Relaxed crystal structures

Cu2Fe2TeSe3 (C2), relaxed in r2SCAN:
{"group": "I2", "cell": {"a": 11.157, "b": 5.662, "c": 5.65, "beta": 90.15}, "sites": [["Cu", "4c", 0.8692, 0.988, 0.7365], ["Fe", "4c", 0.868, 0.5146, 0.2636], ["Te", "2a", 0, 0.2526, 0], ["Se", "2b", 0, 0.7485, 0.5], ["Se", "4c", 0.7499, 0.2517, 0.4983]]}

AgCuFe2Se4 (I-4), relaxed in HSE06:
{"group": "I-4", "cell": {"a": 5.775, "c": 11.106}, "sites": [["Ag", "2a", 0, 0, 0], ["Cu", "2c", 0, 0.5, 0.25], ["Fe", "2b", 0, 0, 0.5], ["Fe", "2d", 0, 0.5, 0.75], ["Se", "8g", 0.2724, 0.2645, 0.1323]]}

CsCuFe2Se4 (Ccc2), relaxed in r2SCAN:
{"group": "Ccc2", "cell": {"a": 5.613, "b": 15.538, "c": 11.09}, "sites": [["Cs", "4b", 0, 0.5, 0.125], ["Fe", "4c", 0.25, 0.25, -0.0051], ["Fe", "4c", 0.25, 0.25, 0.2545], ["Cu", "4c", 0.25, 0.25, 0.5064], ["Se", "8d", 0.4807, 0.339, 0.1252], ["Se", "8d", 1.0042, 0.3395, 0.3768]]}

CsCuFe2Se4 (P2), relaxed in r2SCAN:
{"group": "P2", "cell": {"a": 5.523, "b": 5.529, "c": 8.305, "beta": 110.1}, "sites": [["Cs", "1d", 0.5, 0.75, 0.5], ["Cu", "1a", 0, -0.0093, 0], ["Fe", "1a", 0, 0.4899, 0], ["Fe", "1c", 0.5, -0.0062, 0], ["Se", "2e", 0.3456, 0.245, 0.1782], ["Se", "2e", 0.8369, 0.7368, 0.177]]}

TlCuFe2Se2S2 (P2), relaxed in r2SCAN:
{"group": "P2", "cell": {"a": 5.411, "b": 5.364, "c": 7.474, "beta": 112.96}, "sites": [["Tl", "1d", 0.5, 0.74, 0.5], ["Cu", "1a", 0, -0.0505, 0], ["Fe", "1a", 0, 0.4425, 0], ["Fe", "1c", 0.5, -0.0316, 0], ["S", "2e", 0.3491, 0.2029, 0.1862], ["Se", "2e", 0.8498, 0.694, 0.2038]]}

TlCuFe2Se2S2 (I-4m2), relaxed in r2SCAN:
{"group": "I-4m2", "cell": {"a": 3.794, "c": 24.079}, "sites": [["Tl", "2c", 0, 0.5, 0.25], ["Cu", "2a", 0, 0, 0], ["Fe", "4e", 0, 0, 0.3954], ["S", "4f", 0, 0.5, 0.0529], ["Se", "4f", 0, 0.5, 0.8363]]}

TlCuFe2Se2S2 (C2/m), relaxed in r2SCAN:
{"group": "C2/m", "cell": {"a": 5.443, "b": 24.319, "c": 5.443, "beta": 91.55}, "sites": [["Tl", "4i", 0.2369, 0, 0.7631], ["Cu", "4g", 0, 0.1448, 0], ["Fe", "4h", 0, 0.1451, 0.5], ["Fe", "4g", 0, 0.6452, 0], ["Se", "8j", 0.26, 0.0847, 0.2597], ["S", "8j", 0.2463, 0.1937, 0.7534]]}

TlCuFe2Se2S2 (Pm), relaxed in r2SCAN:
{"group": "Pm", "cell": {"a": 5.392, "b": 13.779, "c": 5.384, "beta": 91.37}, "sites": [["Tl", "1a", 0.25, 0, 0.75], ["Tl", "1b", 0.2682, 0.5, 0.1727], ["Cu", "2c", 0.0449, 0.2577, -0.0486], ["Fe", "2c", 0.0398, 0.2577, 0.4517], ["Fe", "2c", 0.5463, 0.2577, -0.0492], ["Se", "2c", 0.3057, 0.1552, 0.2138], ["Se", "2c", 0.7832, 0.1537, 0.6913], ["S", "2c", 0.2922, 0.3487, 0.7026], ["S", "2c", 0.7965, 0.3498, 0.1982]]}

CsCuFe2Se3S (Imm2), relaxed in r2SCAN:
{"group": "Imm2", "cell": {"a": 3.911, "b": 3.918, "c": 25.233}, "sites": [["Cs", "2b", 0, 0.5, 0.2414], ["Cu", "2a", 0, 0, 0], ["Fe", "2a", 0, 0, 0.5932], ["Fe", "2a", 0, 0, 0.3891], ["S", "2b", 0, 0.5, 0.0457], ["Se", "2b", 0, 0.5, 0.647], ["Se", "2b", 0, 0.5, 0.4436], ["Se", "2b", 0, 0.5, 0.8358]]}

TlCuFe2Se2S2 (P2), relaxed in r2SCAN:
{"group": "P2", "cell": {"a": 5.428, "b": 5.472, "c": 7.359, "beta": 112.35}, "sites": [["Tl", "1d", 0.5, 0.76, 0.5], ["Fe", "1a", 0, -0.0161, 0], ["Fe", "1a", 0, 0.4733, 0], ["Cu", "1c", 0.5, 0.0032, 0], ["S", "2e", 0.33, 0.2291, 0.1855], ["Se", "2e", 0.8604, 0.7282, 0.2031]]}

TlCuFe2Se2S2 (Ccc2), relaxed in r2SCAN:
{"group": "Ccc2", "cell": {"a": 5.527, "b": 13.735, "c": 10.681}, "sites": [["Tl", "4b", 0, 0.5, 0.135], ["Fe", "4c", 0.25, 0.25, 1.0106], ["Fe", "4c", 0.25, 0.25, 0.2811], ["Cu", "4c", 0.25, 0.25, 0.5305], ["Se", "8d", 0.476, 0.3539, 0.1477], ["S", "8d", 0.0078, 0.3431, 0.4006]]}
